Relaxed structures: P6/mmm YB2(11-20) on Pnma GeSe(100)

4 cells of YB2(11-20) on 5 of GeSe(100), with [0001] along [010]; the film is strained by +0.1% and −1.9% in the plane and +0.4% along its normal. The learned potential PET-MAD placed the film on the substrate, for up to three pairs of terminations. DFT then relaxed up to 6 Å on each side of the interface, with the rest of the substrate held and the rest of the film rigid, and the same atoms of each slab alone.

The interface (56 B, 50 Ge, 50 Se and 28 Y atoms), relaxed in r2SCAN+rVV10:
184
Lattice="3.7854 0 0 0 22.8555 0 0 0 51.2" pbc="T T F"
Ge 2.833 2.819 6.836
Ge 2.833 7.391 6.836
Ge 2.833 11.962 6.836
Ge 2.833 16.533 6.836
Ge 2.833 21.104 6.836
Se 0.943 4.536 7.048
Se 0.943 9.107 7.048
Se 0.943 13.678 7.048
Se 0.943 18.25 7.048
Se 0.943 22.821 7.048
Se 2.837 2.262 9.309
Se 2.837 6.833 9.309
Se 2.837 11.404 9.309
Se 2.837 15.975 9.309
Se 2.837 20.546 9.309
Ge 0.944 0.552 9.524
Ge 0.944 5.123 9.524
Ge 0.944 9.694 9.524
Ge 0.944 14.265 9.524
Ge 0.944 18.836 9.524
Ge 2.839 4.04 12.352
Ge 2.839 8.611 12.352
Ge 2.839 13.182 12.352
Ge 2.839 17.753 12.352
Ge 2.839 22.324 12.352
Se 0.946 2.337 12.62
Se 0.946 6.908 12.62
Se 0.946 11.479 12.62
Se 0.946 16.05 12.62
Se 0.946 20.622 12.62
Se 2.839 0.052 14.848
Se 2.839 4.623 14.848
Se 2.839 9.194 14.848
Se 2.839 13.765 14.848
Se 2.839 18.336 14.848
Ge 0.946 1.754 15.116
Ge 0.946 6.325 15.116
Ge 0.946 10.896 15.116
Ge 0.946 15.467 15.116
Ge 0.946 20.039 15.116
Ge 2.839 2.817 17.804
Ge 2.839 7.388 17.804
Ge 2.839 11.959 17.804
Ge 2.839 16.53 17.804
Ge 2.839 21.101 17.804
Se 0.946 4.519 18.072
Se 0.946 9.091 18.072
Se 0.946 13.662 18.072
Se 0.946 18.233 18.072
Se 0.946 22.804 18.072
Se 2.839 2.234 20.3
Se 2.839 6.805 20.3
Se 2.839 11.376 20.3
Se 2.839 15.947 20.3
Se 2.839 20.518 20.3
Ge 0.946 0.531 20.568
Ge 0.946 5.103 20.568
Ge 0.946 9.674 20.568
Ge 0.946 14.245 20.568
Ge 0.946 18.816 20.568
Ge 2.839 4.04 23.256
Ge 2.839 8.611 23.256
Ge 2.839 13.182 23.256
Ge 2.839 17.753 23.256
Ge 2.839 22.324 23.256
Se 0.946 2.337 23.524
Se 0.946 6.908 23.524
Se 0.946 11.479 23.524
Se 0.946 16.05 23.524
Se 0.946 20.622 23.524
Se 2.839 0.052 25.752
Se 2.839 4.623 25.752
Se 2.839 9.194 25.752
Se 2.839 13.765 25.752
Se 2.839 18.336 25.752
Ge 0.946 1.754 26.02
Ge 0.946 6.325 26.02
Ge 0.946 10.896 26.02
Ge 0.946 15.467 26.02
Ge 0.946 20.039 26.02
Ge 2.841 17.035 28.213
Ge 2.84 21.444 28.292
Ge 2.841 3.255 28.366
Ge 2.841 7.981 28.486
Se 0.948 18.553 28.744
Se 0.948 0.034 28.991
Ge 2.842 12.327 28.989
Se 0.948 9.518 29.079
Se 0.949 14.064 29.086
Se 0.948 4.664 29.167
Se 2.842 16.592 31.219
Se 2.842 20.399 31.299
Se 2.842 2.037 31.4
Se 2.843 7.418 31.357
Ge 0.949 15.001 31.427
Se 2.842 12.357 31.589
Ge 0.949 18.845 32.13
Ge 0.949 10.882 32.321
Ge 0.949 0.992 32.647
Ge 0.951 6.499 32.666
Y 2.842 14.997 33.832
Y 2.842 9.132 33.931
Y 2.842 3.518 33.955
Y 2.843 20.78 33.998
B 0.95 18.73 34.321
B 0.95 11.315 34.423
B 0.95 16.994 34.449
B 0.95 1.689 34.548
B 0.95 5.549 34.488
B 0.95 7.312 34.521
B 0.95 22.805 34.464
B 0.95 12.971 34.552
B 0.95 10.204 35.815
B 0.95 14.116 35.795
B 0.95 15.956 35.809
B 0.95 19.806 35.788
B 0.95 21.66 35.8
B 0.95 2.686 35.916
B 0.95 4.483 35.853
Y 2.843 6.41 35.938
B 0.95 8.365 35.865
Y 2.843 12.115 35.894
Y 2.843 17.885 35.867
Y 2.842 0.747 35.952
Y 2.843 3.6 37.51
Y 2.843 9.303 37.489
B 0.95 11.205 37.539
B 0.95 13.09 37.539
Y 2.843 15.023 37.458
B 0.95 16.93 37.534
B 0.95 18.821 37.525
Y 2.843 20.731 37.462
B 0.95 1.708 37.575
B 0.95 5.502 37.559
B 0.95 7.405 37.563
B 0.95 22.643 37.556
Y 2.843 0.732 39.171
B 0.95 2.639 39.17
B 0.95 4.539 39.171
Y 2.843 6.446 39.171
B 0.95 8.353 39.17
B 0.95 10.253 39.171
Y 2.843 12.16 39.171
B 0.95 14.066 39.17
B 0.95 15.967 39.171
Y 2.843 17.874 39.171
B 0.95 19.78 39.17
B 0.95 21.681 39.171
B 0.948 1.681 40.786
B 0.949 5.498 40.785
B 0.948 7.395 40.786
B 0.949 11.212 40.785
B 0.948 13.109 40.786
B 0.949 16.926 40.785
B 0.948 18.823 40.786
B 0.949 22.64 40.785
Y 2.844 3.59 40.863
Y 2.844 9.304 40.863
Y 2.844 15.018 40.863
Y 2.844 20.732 40.863
Y 2.843 0.732 42.436
Y 2.843 6.446 42.436
Y 2.843 12.16 42.436
Y 2.843 17.874 42.436
B 0.948 2.672 42.533
B 0.95 4.505 42.536
B 0.948 8.386 42.533
B 0.95 10.218 42.536
B 0.948 14.1 42.533
B 0.95 15.932 42.536
B 0.948 19.814 42.533
B 0.95 21.646 42.536
B 0.951 1.572 43.902
B 0.951 5.606 43.902
B 0.951 7.285 43.902
B 0.951 11.32 43.902
B 0.951 12.999 43.902
B 0.951 17.034 43.902
B 0.951 18.713 43.902
B 0.951 22.748 43.902
Y 2.848 3.589 44.34
Y 2.848 9.303 44.34
Y 2.848 15.016 44.34
Y 2.848 20.73 44.34

The strained slab of P6/mmm YB2(11-20) alone (56 B and 28 Y atoms), relaxed in r2SCAN+rVV10:
84
Lattice="3.7854 0 0 0 22.8555 0 0 0 24" pbc="T T F"
Y 2.849 3.617 6.849
Y 2.849 9.331 6.849
Y 2.849 15.045 6.849
Y 2.849 20.759 6.849
B 0.955 1.589 7.277
B 0.955 5.647 7.278
B 0.955 7.303 7.277
B 0.955 11.361 7.278
B 0.955 13.017 7.277
B 0.955 17.075 7.278
B 0.955 18.73 7.277
B 0.955 22.789 7.278
B 0.955 2.695 8.644
B 0.955 4.54 8.644
B 0.955 8.409 8.644
B 0.955 10.254 8.644
B 0.955 14.123 8.645
B 0.955 15.968 8.644
B 0.955 19.837 8.645
B 0.954 21.682 8.644
Y 2.848 0.761 8.742
Y 2.848 6.475 8.742
Y 2.848 12.189 8.742
Y 2.848 17.903 8.742
Y 2.848 3.618 10.306
Y 2.848 9.332 10.306
Y 2.848 15.046 10.306
Y 2.848 20.76 10.306
B 0.955 1.706 10.386
B 0.955 5.53 10.386
B 0.955 7.42 10.386
B 0.955 11.244 10.386
B 0.955 13.134 10.386
B 0.955 16.958 10.386
B 0.955 18.848 10.386
B 0.955 22.672 10.386
Y 2.848 0.761 12.002
B 0.955 2.667 12.001
B 0.955 4.568 12.002
Y 2.848 6.475 12.002
B 0.955 8.381 12.001
B 0.955 10.282 12.002
Y 2.848 12.188 12.002
B 0.955 14.095 12.001
B 0.955 15.996 12.002
Y 2.848 17.902 12.002
B 0.955 19.809 12.001
B 0.955 21.71 12.002
B 0.953 1.71 13.617
B 0.954 5.527 13.616
B 0.953 7.424 13.617
B 0.954 11.241 13.616
B 0.953 13.138 13.617
B 0.954 16.955 13.616
B 0.953 18.852 13.617
B 0.954 22.669 13.616
Y 2.849 3.619 13.694
Y 2.849 9.333 13.694
Y 2.849 15.046 13.694
Y 2.849 20.76 13.694
Y 2.848 0.761 15.267
Y 2.848 6.475 15.267
Y 2.848 12.189 15.267
Y 2.848 17.903 15.267
B 0.953 2.701 15.364
B 0.955 4.533 15.367
B 0.953 8.415 15.364
B 0.955 10.247 15.367
B 0.953 14.129 15.364
B 0.955 15.961 15.367
B 0.953 19.843 15.364
B 0.955 21.675 15.367
B 0.955 1.6 16.733
B 0.955 5.635 16.733
B 0.955 7.314 16.733
B 0.955 11.349 16.733
B 0.955 13.028 16.733
B 0.955 17.063 16.733
B 0.955 18.742 16.733
B 0.955 22.777 16.733
Y 2.853 3.617 17.171
Y 2.853 9.331 17.171
Y 2.853 15.045 17.171
Y 2.853 20.759 17.171
